Relaxed structures from a DFT study of the aqueous equilibrium [Zn(H2O)6]²⁺ + HS⁻ ⇌ [Zn(HS)(H2O)4]⁺ + 2 H2O; ligand, in any protonation state: sulfide

They can include metastable forms and fragments. Learned potentials proposed many of the starting structures.

A dissolved species (9 H, 4 O, 1 S and 1 Zn atoms, charge +1, singlet), relaxed in B3LYP-D4 in a continuum of water:
15
pbc="F F F"
Zn 0.481 -0.028 -0.03
S 2.601 -0.861 0.071
O -0.132 1.616 -1.168
O -0.379 -1.187 -1.687
O 0.722 1.486 1.554
O -1.194 -0.661 1.06
H 2.406 -1.854 -0.819
H -0.727 1.427 -1.912
H -0.535 2.359 -0.688
H -1.341 -1.096 -1.785
H -0.22 -2.143 -1.631
H 0.983 1.117 2.413
H -0.072 2.014 1.738
H -1.497 -1.562 0.857
H -1.096 -0.626 2.026

A dissolved species (7 H, 3 O, 1 S and 1 Zn atoms, charge +1, singlet), relaxed in B3LYP-D4 in a continuum of water:
12
pbc="F F F"
Zn -0.149 -0.525 -0.116
S -0.023 -2.765 -0.224
O -1.025 0.416 1.496
O -1.334 0.435 -1.494
O 1.575 0.587 -0.288
H 1.248 -2.818 0.225
H -0.938 -0.058 2.34
H -0.721 1.323 1.671
H -1.467 1.389 -1.36
H -1.065 0.333 -2.423
H 2.367 0.189 0.113
H 1.532 1.494 0.061

A dissolved species (11 H, 5 O, 1 S and 1 Zn atoms, charge +1, singlet), relaxed in B3LYP-D4 in a continuum of water:
18
pbc="F F F"
Zn -0.016 -0.379 -0.115
S -0.712 -1.94 -1.713
O -0.069 -1.805 1.564
O -2 0.425 0.432
O 2.148 -0.723 -0.264
O 0.656 0.987 1.463
O 0.293 1.434 -1.355
H -1.025 -1.039 -2.665
H 0.256 -1.453 2.409
H -0.957 -2.146 1.759
H -2.662 0.213 -0.246
H -2.035 1.391 0.53
H 2.39 -1.053 -1.145
H 2.697 0.067 -0.127
H 0.77 1.883 1.108
H 0.024 1.082 2.193
H 0.786 1.237 -2.168
H -0.544 1.821 -1.657

A dissolved species (7 H, 3 O, 1 S and 1 Zn atoms, charge +1, singlet), relaxed in B3LYP-D4 in a continuum of water:
12
pbc="F F F"
Zn -0.155 -0.544 -0.005
S -0.068 -2.789 0.002
O -1.074 0.401 1.577
O -1.261 0.468 -1.416
O 1.602 0.506 -0.215
H 1.198 -2.839 -0.462
H -0.778 0.12 2.459
H -1.027 1.373 1.58
H -1.148 1.434 -1.443
H -1.144 0.162 -2.331
H 2.321 0.236 0.381
H 1.534 1.472 -0.127

A dissolved species with 12 outer waters (33 H, 16 O, 1 S and 1 Zn atoms, charge +1, singlet), relaxed in B3LYP-D4 in a continuum of water:
51
pbc="F F F"
Zn 1.217 0.523 -0.279
S 3.308 -0.422 0.126
O 0.762 2.342 -1.15
O 0.796 -0.326 -2.191
O 1.374 1.798 1.491
O -0.46 -0.435 0.536
H 3.293 -1.411 -0.788
H 0.286 2.382 -2.022
H 0.287 2.955 -0.539
H -0.146 -0.214 -2.474
H 0.994 -1.292 -2.275
H 1.518 1.447 2.4
H 0.688 2.498 1.537
H -0.475 -1.383 0.241
H -0.402 -0.495 1.527
O -0.621 2.53 -3.464
H -1.107 1.67 -3.409
H -0.056 2.454 -4.248
O -3.091 3.063 0.685
H -3.52 2.966 1.549
H -3.052 2.147 0.313
O -0.123 -0.882 3.173
H 0.521 -0.275 3.616
H -0.835 -1.049 3.808
O -0.187 -3.089 -0.013
H -0.876 -3.734 0.206
H 0.473 -3.12 0.732
O 4.128 -0.737 3.322
H 4.041 -1.649 3.642
H 3.986 -0.804 2.354
O -0.478 3.727 0.851
H -0.385 4.684 0.968
H -1.454 3.538 0.835
O 1.618 -2.722 1.961
H 1.022 -2.159 2.504
H 2.171 -2.072 1.477
O -3.049 -1.62 -4.614
H -3.989 -1.425 -4.758
H -3.038 -2.535 -4.291
O -1.782 0.146 -2.922
H -2.274 -0.488 -3.495
H -2.292 0.248 -2.086
O 1.907 0.71 3.954
H 2.034 1.262 4.74
H 2.747 0.198 3.826
O -2.828 0.554 -0.398
H -3.543 -0.043 -0.13
H -2.008 0.186 0.018
O 1.299 -3.002 -2.294
H 0.874 -3.451 -3.04
H 0.725 -3.191 -1.513

A dissolved species with 12 outer waters (35 H, 17 O, 1 S and 1 Zn atoms, charge +1, singlet), relaxed in B3LYP-D4 in a continuum of water:
54
pbc="F F F"
Zn -0.003 -0.532 0.306
S -0.617 -2.104 -1.445
O -0.112 -2.012 1.873
O -2.099 0.113 0.78
O 2.101 -0.92 0.204
O 0.511 0.91 1.929
O 0.123 1.213 -0.989
H -0.418 -1.259 -2.474
H 0.585 -1.889 2.567
H -0.958 -1.929 2.362
H -2.715 -0.249 0.102
H -2.23 1.094 0.719
H 2.56 -0.96 -0.668
H 2.685 -0.448 0.834
H 0.344 1.845 1.676
H 0.085 0.764 2.809
H 0.759 1.1 -1.742
H -0.76 1.336 -1.424
O -2.456 -1.138 3.142
H -2.528 -0.619 2.303
H -3.344 -1.465 3.351
O 0.118 3.331 0.688
H 0.746 4.065 0.613
H 0.291 2.725 -0.074
O 1.716 0.853 -3.154
H 2.307 0.088 -2.938
H 2.304 1.582 -3.402
O -0.711 0.928 -4.525
H 0.171 0.814 -4.104
H -0.915 0.068 -4.922
O 1.644 -1.521 3.943
H 2.324 -0.941 3.543
H 0.982 -0.894 4.303
O 3.122 0.359 2.414
H 3.75 1.079 2.576
H 2.233 0.778 2.31
O -0.496 0.256 4.389
H -1.321 -0.22 4.124
H -0.757 0.912 5.052
O -2.264 1.529 -2.321
H -2.79 0.728 -2.113
H -1.811 1.33 -3.176
O -2.579 2.769 0.284
H -2.551 2.586 -0.675
H -1.707 3.177 0.472
O 2.016 -3.651 -2.47
H 1.819 -3.99 -3.357
H 1.156 -3.295 -2.137
O -3.493 -0.835 -1.39
H -2.766 -1.489 -1.534
H -4.327 -1.321 -1.477
O 3.215 -1.233 -2.293
H 4.177 -1.263 -2.404
H 2.882 -2.153 -2.46
